Relaxed structures: NaTa0.25Nb0.75O3/SrTi0.75Ge0.25O3 on KTa0.5Nb0.5O3(001)

Each layer is strained to the substrate's lattice, and an alloy is one ordered cell. In a superlattice, the layers' middles were held while the interfaces relaxed.

Bulk NaTa0.25Nb0.75O3, strained in its (001) plane, started from a⁻a⁻c⁻ tilts (NaTa0.25Nb0.75O3), relaxed in r2SCAN:
{"group": "P-1", "cell": {"a": 5.647, "b": 5.647, "c": 7.722, "alpha": 90.01, "beta": 90.01, "gamma": 90.0}, "sites": [["Na", "2i", 0.0082, 0.4998, 0.2505], ["Na", "2i", 0.4924, 0.9997, 0.2507], ["Nb", "1b", 0, 0, 0.5], ["Nb", "1e", 0.5, 0.5, 0], ["Nb", "1h", 0.5, 0.5, 0.5], ["O", "2i", 0.069, 0.9999, 0.7499], ["O", "2i", 0.2496, 0.2497, 0.0347], ["O", "2i", 0.2496, 0.7495, 0.4652], ["O", "2i", 0.2496, 0.7503, 0.0347], ["O", "2i", 0.2505, 0.2496, 0.4652], ["O", "2i", 0.4311, 0.4999, 0.7501], ["Ta", "1a", 0, 0, 0]]}

Bulk SrTi0.75Ge0.25O3, strained in its (001) plane, started from a⁻a⁻c⁻ tilts (SrTi0.75Ge0.25O3), relaxed in r2SCAN:
{"group": "P2/m", "cell": {"a": 5.647, "b": 5.647, "c": 7.624, "beta": 90.01}, "sites": [["Ge", "1e", 0.5, 0.5, 0], ["O", "2m", 0.0155, 0, 0.7509], ["O", "2n", 0.4844, 0.5, 0.7552], ["O", "4o", 0.2502, 0.2502, 0.4926], ["O", "4o", 0.2537, 0.2537, 0.0077], ["Sr", "2m", 0.4989, 0, 0.752], ["Sr", "2n", 0.0006, 0.5, 0.752], ["Ti", "1a", 0, 0, 0], ["Ti", "1c", 0, 0, 0.5], ["Ti", "1h", 0.5, 0.5, 0.5]]}

A superlattice of the two layers (3 Ge, 11 Na, 8 Nb, 72 O, 13 Sr, 3 Ta and 10 Ti atoms), relaxed in r2SCAN:
120
Lattice="5.647 0 0 0 5.647 0 0.0017 0 46.0117" pbc="T T T"
Ti 2.665 2.818 0.03
O 4.23 1.382 0.112
Ta 5.558 5.636 0.087
O 4.298 4.213 0.157
Na 5.382 2.695 1.919
O 2.566 2.839 1.927
Na 2.71 5.587 1.925
O 0.372 0.098 1.962
O 4.06 1.22 3.618
O 4.414 4.074 3.618
Nb 2.61 2.846 3.88
Nb 5.433 5.618 3.853
O 1.24 1.6 4.135
O 1.581 4.404 4.1
Na 2.716 0.087 5.806
O 3.203 2.787 5.789
Na 5.592 2.852 5.836
O 5.277 5.622 5.798
O 1.408 1.413 7.454
O 1.414 4.24 7.454
Ta 0.002 0 7.722
Nb 2.825 2.823 7.722
O 4.236 1.407 7.99
O 4.242 4.234 7.99
O 0.392 0.001 9.653
O 2.436 2.825 9.651
Na 5.605 2.82 9.656
Na 2.867 5.644 9.657
O 4.234 1.408 11.314
O 4.241 4.231 11.314
Nb 0.003 0 11.583
Nb 2.826 2.823 11.583
O 1.411 1.415 11.851
O 1.418 4.238 11.851
Na 2.785 0.003 13.509
Na 0.047 2.826 13.51
O 3.216 2.822 13.514
O 5.26 5.645 13.513
O 1.303 1.539 15.155
O 1.527 4.371 15.196
Nb 2.803 2.654 15.434
Ta 0.003 5.492 15.44
O 4.095 1.281 15.687
O 4.392 4.112 15.716
Na 5.542 2.606 17.345
Na 2.775 5.435 17.32
O 0.371 0.152 17.357
O 2.489 2.869 17.357
O 4.44 4.059 19.026
O 4.039 1.188 19.119
Nb 2.648 2.83 19.332
Nb 5.49 5.595 19.255
O 1.641 4.447 19.458
O 1.25 1.608 19.57
O 3.111 2.836 21.215
O 5.433 5.541 21.197
Sr 2.785 0.096 21.35
Na 5.562 2.963 21.423
O 1.391 1.376 23.033
Ti 5.629 0.172 23.146
O 1.44 4.205 23.06
Ti 2.826 2.989 23.186
O 4.24 1.38 23.261
O 4.176 4.243 23.312
Sr 2.812 0.081 25.096
O 2.679 2.758 25.109
Sr 0.004 2.947 25.061
O 0.141 5.625 25.054
O 4.241 1.432 26.893
O 4.186 4.211 26.874
Ti 0.011 0.11 26.954
Ge 2.819 2.901 26.962
O 1.434 4.199 27.035
O 1.424 1.417 27.052
O 2.922 2.807 28.822
Sr 5.639 2.88 28.847
Sr 2.839 0.015 28.854
O 5.552 5.625 28.854
O 1.419 1.41 30.717
O 1.414 4.231 30.715
Ti 0.003 0 30.765
O 4.24 1.416 30.815
Ti 2.827 2.823 30.765
O 4.235 4.236 30.812
Sr 2.821 0 32.685
Sr 0.007 2.824 32.686
O 2.751 2.825 32.711
O 0.078 5.645 32.677
O 4.216 1.431 34.524
O 4.219 4.213 34.527
Ti 0.003 0 34.576
O 1.434 1.433 34.626
Ge 2.827 2.823 34.576
O 1.437 4.215 34.628
O 2.902 2.822 36.442
Sr 2.832 0 36.468
O 5.575 0.001 36.475
Sr 5.646 2.823 36.467
O 1.465 1.422 38.329
O 1.45 4.214 38.334
Ti 5.532 0.004 38.394
O 4.285 1.412 38.448
Ti 2.712 2.823 38.389
O 4.271 4.26 38.454
O 0.153 0.015 40.298
Sr 2.733 0.004 40.316
O 2.759 2.82 40.344
Sr 5.605 2.83 40.313
O 4.242 1.421 42.113
O 4.237 4.25 42.091
Ti 5.544 0.004 42.178
Ge 2.754 2.83 42.216
O 1.454 1.45 42.294
O 1.448 4.209 42.275
Sr 2.762 0.009 44.064
Sr 5.593 2.83 44.075
O 3.029 2.856 44.054
O 5.517 5.636 44.103
O 1.413 1.462 45.799
O 1.464 4.264 45.838
